Relaxed structures: FrInO2

A uniaxial stress strained FrInO2 along [100]. Positive strain is tensile. Indices refer to the conventional cell of the ordered crystal (I-42d). The atoms and the rest of the lattice relaxed, so that the only stress is the imposed one.

FrInO2 (I-42d), relaxed in SCAN+rVV10 (VASP):
{"group": "I-42d", "cell": {"a": 6.377, "c": 8.407}, "sites": [["Fr", "4a", 0, 0, 0], ["In", "4b", 0, 0, 0.5], ["O", "8d", 0.1207, 0.25, 0.625]]}

FrInO2 (I-42d), -2% uniaxial strain along [100], relaxed in r2SCAN (our DFT code):
{"group": "I2_12_12_1", "cell": {"a": 6.268, "b": 6.386, "c": 8.736}, "sites": [["Fr", "4c", 0, 0.25, 0.374], ["In", "4c", 0, 0.25, 0.8742], ["O", "4a", 0.1152, 0, 0.75], ["O", "4b", 0.25, 0.3673, 0]]}

FrInO2 (I-42d), -2% uniaxial strain along [100], relaxed in PBEsol (our DFT code):
{"group": "I2_12_12_1", "cell": {"a": 6.229, "b": 6.351, "c": 8.602}, "sites": [["Fr", "4c", 0, 0.25, 0.3742], ["In", "4c", 0, 0.25, 0.8742], ["O", "4a", 0.124, 0, 0.75], ["O", "4b", 0.25, 0.3759, 0]]}

FrInO2 (I-42d), -2% uniaxial strain along [100], relaxed in SCAN+rVV10 (VASP):
{"group": "I2_12_12_1", "cell": {"a": 6.25, "b": 6.363, "c": 8.584}, "sites": [["Fr", "4c", 0, 0.25, 0.3741], ["In", "4c", 0, 0.25, 0.8749], ["O", "4a", 0.1199, 0, 0.75], ["O", "4b", 0.25, 0.3729, 0]]}

FrInO2 (I-42d), -1% uniaxial strain along [100], relaxed in r2SCAN (our DFT code):
{"group": "I2_12_12_1", "cell": {"a": 6.332, "b": 6.39, "c": 8.644}, "sites": [["Fr", "4c", 0, 0.25, 0.3746], ["In", "4c", 0, 0.25, 0.8746], ["O", "4a", 0.1155, 0, 0.75], ["O", "4b", 0.25, 0.3665, 0]]}

FrInO2 (I-42d), -1% uniaxial strain along [100], relaxed in PBEsol (our DFT code):
{"group": "I2_12_12_1", "cell": {"a": 6.293, "b": 6.356, "c": 8.509}, "sites": [["Fr", "4c", 0, 0.25, 0.3745], ["In", "4c", 0, 0.25, 0.8746], ["O", "4a", 0.1242, 0, 0.75], ["O", "4b", 0.25, 0.3751, 0]]}

FrInO2 (I-42d), -1% uniaxial strain along [100], relaxed in SCAN+rVV10 (VASP):
{"group": "I2_12_12_1", "cell": {"a": 6.314, "b": 6.371, "c": 8.488}, "sites": [["Fr", "4c", 0, 0.25, 0.3745], ["In", "4c", 0, 0.25, 0.8749], ["O", "4a", 0.1205, 0, 0.75], ["O", "4b", 0.25, 0.3718, 0]]}

FrInO2 (I-42d), +1% uniaxial strain along [100], relaxed in r2SCAN (our DFT code):
{"group": "I2_12_12_1", "cell": {"a": 6.399, "b": 6.46, "c": 8.481}, "sites": [["Fr", "4c", 0, 0.25, 0.3744], ["In", "4c", 0, 0.25, 0.8746], ["O", "4a", 0.1146, 0.5, 0.75], ["O", "4b", 0.25, 0.1346, 0]]}

FrInO2 (I-42d), +1% uniaxial strain along [100], relaxed in PBEsol (our DFT code):
{"group": "I2_12_12_1", "cell": {"a": 6.361, "b": 6.42, "c": 8.346}, "sites": [["Fr", "4c", 0, 0.25, 0.3745], ["In", "4c", 0, 0.25, 0.8746], ["O", "4a", 0.1234, 0.5, 0.75], ["O", "4b", 0.25, 0.1259, 0]]}

FrInO2 (I-42d), +1% uniaxial strain along [100], relaxed in SCAN+rVV10 (VASP):
{"group": "I2_12_12_1", "cell": {"a": 6.382, "b": 6.442, "c": 8.329}, "sites": [["Fr", "4c", 0, 0.25, 0.3745], ["In", "4c", 0, 0.25, 0.8749], ["O", "4a", 0.1194, 0.5, 0.75], ["O", "4b", 0.25, 0.1294, 0]]}

FrInO2 (I-42d), +2% uniaxial strain along [100], relaxed in r2SCAN (our DFT code):
{"group": "I2_12_12_1", "cell": {"a": 6.403, "b": 6.524, "c": 8.407}, "sites": [["Fr", "4c", 0, 0.25, 0.374], ["In", "4c", 0, 0.25, 0.8741], ["O", "4a", 0.1135, 0.5, 0.75], ["O", "4b", 0.25, 0.135, 0]]}

FrInO2 (I-42d), +2% uniaxial strain along [100], relaxed in PBEsol (our DFT code):
{"group": "I2_12_12_1", "cell": {"a": 6.362, "b": 6.484, "c": 8.273}, "sites": [["Fr", "4c", 0, 0.25, 0.3741], ["In", "4c", 0, 0.25, 0.8741], ["O", "4a", 0.1224, 0.5, 0.75], ["O", "4b", 0.25, 0.1263, 0]]}

FrInO2 (I-42d), +2% uniaxial strain along [100], relaxed in SCAN+rVV10 (VASP):
{"group": "I2_12_12_1", "cell": {"a": 6.387, "b": 6.505, "c": 8.26}, "sites": [["Fr", "4c", 0, 0.25, 0.374], ["In", "4c", 0, 0.25, 0.8746], ["O", "4a", 0.1181, 0.5, 0.75], ["O", "4b", 0.25, 0.1297, 0]]}

FrInO2 (I-42d), +2% uniaxial strain along [100], other dimensions held, relaxed in r2SCAN (our DFT code):
{"group": "I2_12_12_1", "cell": {"a": 6.396, "b": 6.524, "c": 8.557}, "sites": [["Fr", "4c", 0, 0.25, 0.3745], ["In", "4c", 0, 0.25, 0.874], ["O", "4a", 0.111, 0.5, 0.75], ["O", "4b", 0.25, 0.1372, 0]]}

FrInO2 (I-42d), +2% uniaxial strain along [100], other dimensions held, relaxed in PBEsol (our DFT code):
{"group": "I2_12_12_1", "cell": {"a": 6.357, "b": 6.484, "c": 8.427}, "sites": [["Fr", "4c", 0, 0.25, 0.3742], ["In", "4c", 0, 0.25, 0.8741], ["O", "4a", 0.1201, 0.5, 0.75], ["O", "4b", 0.25, 0.1284, 0]]}

FrInO2 (I-42d), +2% uniaxial strain along [100], other dimensions held, relaxed in SCAN+rVV10 (VASP):
{"group": "I2_12_12_1", "cell": {"a": 6.378, "b": 6.505, "c": 8.406}, "sites": [["Fr", "4c", 0, 0.25, 0.374], ["In", "4c", 0, 0.25, 0.8747], ["O", "4a", 0.1156, 0.5, 0.75], ["O", "4b", 0.25, 0.1317, 0]]}
